Relaxed surfaces of Ca2Sc2O5 (Cmcm)

Miller indices refer to the conventional cell with roughly a = 3.2 Å, b = 10.4 Å, c = 13.5 Å. A slab's termination, or an adsorbate's site, needn't be the most stable one. Unless it was free, the lattice is the bulk crystal's, which may come from another functional.

A (130) slab (20 Ca, 50 O and 20 Sc atoms), relaxed in r2SCAN:
90
Lattice="7.1223 0 0 0 13.2985 0 0 0 26.7061" pbc="T T F"
O 1.34 3.325 7.573
Ca 6.117 3.325 7.713
O 4.152 1.918 8.095
O 4.152 4.731 8.095
Sc 2.15 1.574 8.28
Sc 2.15 5.075 8.28
Ca 5.059 6.661 8.524
Ca 5.059 13.287 8.524
O 0.192 0.621 8.584
O 0.192 6.028 8.584
O 2.742 7.214 8.756
O 2.742 12.734 8.756
Sc 0.904 8.056 9.222
Sc 0.904 11.891 9.222
O 5.955 8.505 9.451
O 1.7 9.974 9.545
O 5.955 11.443 9.451
Ca 4.093 9.974 9.67
O 6.442 3.325 9.902
Ca 4.132 3.325 9.985
O 2.087 1.94 10.287
O 2.087 4.709 10.287
Sc 0.036 1.527 10.513
Sc 0.036 5.122 10.513
O 5.282 0.648 10.901
O 5.282 6.001 10.901
Ca 3.068 0.025 10.982
Ca 3.068 6.624 10.982
O 0.827 7.381 11.126
O 0.827 12.567 11.126
Sc 5.947 8.167 11.489
Sc 5.947 11.781 11.489
O 3.908 8.584 11.733
O 3.908 11.364 11.733
Ca 1.895 9.974 11.965
O 6.719 9.974 12.098
Ca 2.065 3.325 12.317
O 4.401 3.325 12.272
O 0.072 1.916 12.6
O 0.072 4.733 12.6
Sc 5.159 1.53 12.885
Sc 5.159 5.119 12.885
O 3.219 0.658 13.242
O 3.219 5.991 13.242
Ca 0.97 0 13.353
Ca 0.97 6.649 13.353
O 5.843 7.307 13.464
O 5.843 12.641 13.464
Sc 3.903 8.179 13.821
Sc 3.903 11.769 13.821
O 1.867 8.565 14.106
O 1.867 11.383 14.106
O 4.661 9.974 14.434
Ca 6.997 9.974 14.389
O 2.342 3.325 14.608
Ca 0.044 3.325 14.741
O 5.154 1.935 14.973
O 5.154 4.715 14.973
Sc 3.115 1.518 15.217
Sc 3.115 5.131 15.217
O 1.113 0.732 15.58
O 1.113 5.918 15.58
Ca 5.993 6.674 15.724
Ca 5.993 13.273 15.724
O 3.78 7.298 15.805
O 3.78 12.65 15.805
Sc 1.903 8.176 16.194
Sc 1.903 11.772 16.194
O 6.974 8.59 16.42
O 6.974 11.358 16.42
Ca 4.93 9.974 16.721
O 2.62 9.974 16.804
Ca 4.968 3.325 17.036
O 0.239 3.325 17.161
O 3.107 1.856 17.255
O 3.107 4.793 17.255
Sc 1.035 1.407 17.484
Sc 1.035 5.242 17.484
O 6.319 0.564 17.95
O 6.319 6.085 17.95
O 1.748 7.27 18.122
O 1.748 12.677 18.122
Ca 4.002 0.011 18.182
Ca 4.002 6.638 18.182
Sc 6.912 8.224 18.426
Sc 6.912 11.724 18.426
O 4.91 8.568 18.611
O 4.91 11.38 18.611
Ca 2.944 9.974 18.993
O 0.599 9.974 19.133

A (130) slab (20 Ca, 50 O and 20 Sc atoms), relaxed in r2SCAN with the first 34 atoms held:
90
Lattice="7.1223 0 0 0 13.2985 0 0 0 26.4726" pbc="T T F"
Ca 0.97 0 11.133
Ca 0.97 6.649 11.133
O 5.846 7.314 11.245
O 5.846 12.634 11.245
Sc 3.911 8.176 11.628
Sc 3.911 11.771 11.628
O 1.856 8.57 11.907
O 1.856 11.378 11.907
Ca 6.957 9.974 12.214
O 2.361 3.325 12.346
O 4.65 9.974 12.272
Ca 0.054 3.325 12.405
O 5.154 1.921 12.712
O 5.154 4.728 12.712
Sc 3.1 1.527 12.991
Sc 3.1 5.122 12.991
O 1.165 0.665 13.374
O 1.165 5.984 13.374
Ca 6.041 0 13.485
Ca 6.041 6.649 13.485
O 3.795 7.314 13.597
O 3.795 12.634 13.597
Sc 1.86 8.176 13.98
Sc 1.86 11.771 13.98
O 6.928 8.57 14.259
O 6.928 11.378 14.259
O 2.599 9.974 14.624
Ca 4.906 9.974 14.566
O 0.31 3.325 14.698
Ca 5.125 3.325 14.757
O 3.104 1.921 15.064
O 3.104 4.728 15.064
Sc 1.049 1.527 15.343
Sc 1.049 5.122 15.343
O 2.414 9.974 7.358
O 6.405 3.325 7.694
Ca 4.049 3.325 7.803
Ca 4.345 9.974 7.855
O 2.096 1.912 8.199
O 2.096 4.737 8.199
Sc 0.098 1.596 8.398
Sc 0.098 5.053 8.398
Ca 2.94 6.716 8.57
Ca 2.94 13.231 8.57
O 5.258 0.629 8.672
O 5.258 6.02 8.672
O 0.703 7.194 8.938
O 0.703 12.754 8.938
Sc 5.984 7.912 9.346
Ca 1.701 9.974 9.33
O 6.488 9.974 9.321
Sc 5.984 12.036 9.346
O 3.971 8.482 9.525
O 3.971 11.466 9.525
O 4.375 3.325 9.998
Ca 2.08 3.325 10.08
O 0.022 1.942 10.401
O 0.022 4.708 10.401
Sc 5.078 1.537 10.632
Sc 5.078 5.112 10.632
O 3.216 0.64 11.027
O 3.216 6.009 11.027
O 6.172 0.803 15.665
O 6.172 5.846 15.665
Ca 3.919 0 15.801
Ca 3.919 6.649 15.801
O 1.71 7.281 15.978
O 1.71 12.667 15.978
Sc 6.987 8.215 16.357
Sc 6.987 11.733 16.357
O 4.931 8.52 16.613
O 4.931 11.428 16.613
O 0.484 9.974 16.972
Ca 2.957 3.325 17.136
O 5.308 3.325 17.217
Ca 2.771 9.974 17.231
O 1.072 1.881 17.374
O 1.072 4.768 17.374
Sc 6.158 1.502 17.539
Sc 6.158 5.147 17.539
O 4.213 0.719 18.002
O 4.213 5.93 18.002
O 6.776 7.095 18.252
O 6.776 12.852 18.252
Ca 1.871 6.67 18.36
Ca 1.871 13.278 18.36
Sc 4.828 7.772 18.474
Sc 4.828 12.176 18.474
O 3.087 8.415 18.872
O 3.087 11.533 18.872

A (131) slab (20 Ca, 50 O and 20 Sc atoms), relaxed in r2SCAN with the first 36 atoms held:
90
Lattice="7.1223 0 0 2.0509 13.5049 0 0 0 27.0807" pbc="T T F"
O 5.267 5.093 11.301
Ca 3.021 5.728 11.527
O 7.897 6.364 11.753
O 4.412 2.243 12.142
Ca 2.105 2.233 12.2
O 7.205 0.797 12.258
Sc 5.962 7.146 12.28
Sc 5.15 0.361 12.463
O 3.907 7.485 12.623
O 7.205 3.562 12.747
O 7.897 11.602 12.679
Ca 3.021 12.276 12.685
O 5.267 12.95 12.69
Sc 5.962 10.686 12.906
Sc 5.15 3.901 13.09
O 3.907 10.25 13.112
Ca 1.886 8.814 13.17
O 6.701 8.804 13.227
O 3.216 4.684 13.617
Ca 0.97 5.319 13.843
O 5.846 5.954 14.069
O 2.361 1.834 14.458
Ca 7.176 1.824 14.516
O 5.154 0.388 14.574
Sc 3.911 6.736 14.596
Sc 5.15 13.456 14.779
O 1.856 7.076 14.939
O 5.846 11.192 14.995
Ca 8.092 11.866 15.001
O 3.216 12.541 15.007
O 5.154 3.152 15.063
Sc 3.911 10.277 15.222
Sc 3.1 3.492 15.406
O 1.856 9.84 15.428
O 4.65 8.394 15.543
Ca 6.957 8.404 15.486
O 1.366 3.057 7.556
Ca 6.149 3.102 7.7
O 4.167 1.589 7.802
Sc 2.166 1.237 7.943
Ca 7.181 13.157 7.939
O 0.261 0.215 8.071
O 4.935 12.403 8.103
O 4.158 4.367 8.303
Sc 2.976 11.582 8.39
O 3.8 9.828 8.536
Ca 5.905 10.16 8.512
O 8.014 11.078 8.506
Sc 2.158 4.666 8.575
O 7.299 5.518 9.004
Ca 5.029 6.199 9.083
O 2.732 6.642 9.459
O 6.458 2.641 9.837
Ca 4.156 2.655 9.911
O 2.11 1.232 9.976
Sc 8.035 7.401 10.018
Sc 7.181 0.757 10.144
O 5.995 7.887 10.234
O 2.841 12.006 10.385
Ca 5.116 12.744 10.385
O 7.34 13.351 10.361
O 2.092 3.945 10.474
Sc 8.021 11.065 10.6
Ca 3.919 9.176 10.705
Sc 7.154 4.31 10.769
O 5.969 10.683 10.778
O 1.622 9.162 10.864
O 1.077 4.071 15.821
Ca 5.992 4.912 16.114
O 3.778 5.557 16.407
O 5.159 13.457 16.839
Ca 4.997 1.428 16.874
O 0.248 1.356 16.979
Sc 1.959 6.483 16.969
Sc 3.104 12.932 17.001
O 7.006 6.64 17.179
O 3.78 10.88 17.3
O 8.352 12.066 17.301
O 3.138 2.848 17.366
Ca 6.041 11.456 17.407
Sc 1.794 9.93 17.451
Sc 1.088 3.141 17.58
O 6.947 9.477 17.587
O 2.591 8.103 17.864
Ca 4.911 8.083 17.89
O 6.274 3.91 18.197
Ca 3.938 4.622 18.625
O 1.718 5.019 18.59
Sc 6.901 5.669 18.917
O 5.167 6.358 19.379

A (132) slab (20 Ca, 50 O and 20 Sc atoms), relaxed in r2SCAN:
90
Lattice="7.1223 0 0 -3.0206 14.1059 0 0 0 26.6283" pbc="T T F"
O -0.198 2.229 7.667
Sc 5.195 2.819 8.261
O 3.253 3.413 8.658
Ca 1.02 3.83 8.682
O -0.301 7.694 8.762
Ca 1.806 8.023 8.829
O 0.836 10.315 8.829
Ca 3.097 11.055 8.785
Ca 0.087 0.304 8.86
O 2.404 0.28 8.91
O 3.91 8.924 8.987
Sc -1.136 9.44 8.964
O -1.788 11.587 8.993
Sc 0.163 12.528 9.038
O 2.136 12.988 8.961
O 5.824 4.413 9.301
O 5.087 1.585 9.818
Sc 3.888 5.067 9.973
Sc 3.015 1.747 10.063
O 1.858 5.445 10.128
O 1.175 2.565 10.738
Ca -0.207 6.609 10.726
O 4.643 6.679 10.986
O -1.261 9.53 10.994
O 1.852 8.144 11.148
Sc 3.911 8.595 11.062
Sc -1.981 11.816 11.141
O 0.08 12.28 11.056
O -2.693 13.732 11.103
Ca 6.089 3.094 11.166
Ca 1.02 10.249 11.15
O 3.248 10.858 11.205
Ca 2.136 13.691 11.204
O 3.837 3.847 11.54
O 3.082 0.806 11.949
Sc 1.817 4.426 12.064
Sc 1.061 1.063 12.328
O -0.197 4.689 12.472
O 6.242 1.733 13.017
Ca 4.906 5.9 13.165
Sc 1.803 7.788 13.238
O 3.787 8.736 13.179
O -1.951 11.475 13.218
Ca 3.99 2.347 13.314
O 2.571 5.908 13.25
Ca -1.081 9.4 13.314
O -0.212 7.325 13.41
O 1.173 10.064 13.449
Sc 3.156 11.012 13.391
O 2.389 12.891 13.378
Ca 0.054 12.9 13.463
O 1.738 2.961 13.611
O 1.055 0.005 14.157
Sc -0.202 3.631 14.3
Sc 6.163 0.268 14.564
O 4.898 3.888 14.679
O 4.144 0.846 15.089
Ca 2.824 5.109 15.425
O 1.712 7.942 15.423
Ca 1.891 1.6 15.463
O 0.531 5.068 15.525
Sc -0.181 6.983 15.487
Ca 3.94 8.55 15.478
O 3.108 10.656 15.48
O 4.88 6.52 15.572
O -0.902 9.27 15.635
Sc 1.049 10.205 15.566
O 0.317 12.121 15.643
O -0.317 2.129 15.89
Ca -1.955 12.191 15.902
O 3.102 13.355 16.501
Sc 4.965 2.947 16.565
Sc 1.072 13.733 16.655
O 2.893 3.109 16.811
O 2.157 0.281 17.328
Sc 4.797 6.272 17.59
O -0.375 7.213 17.636
O 1.05 9.876 17.642
O 5.577 4.414 17.718
O 2.824 5.812 17.667
Sc -1.026 9.359 17.664
Ca 0.771 4.39 17.768
Ca 1.863 7.745 17.843
O 4.124 8.484 17.799
Ca 3.154 10.776 17.799
Ca -0.162 0.864 17.946
O -1.861 11.106 17.866
O 4.728 1.281 17.97
Sc 2.786 1.875 18.367
O 1.056 2.464 18.962
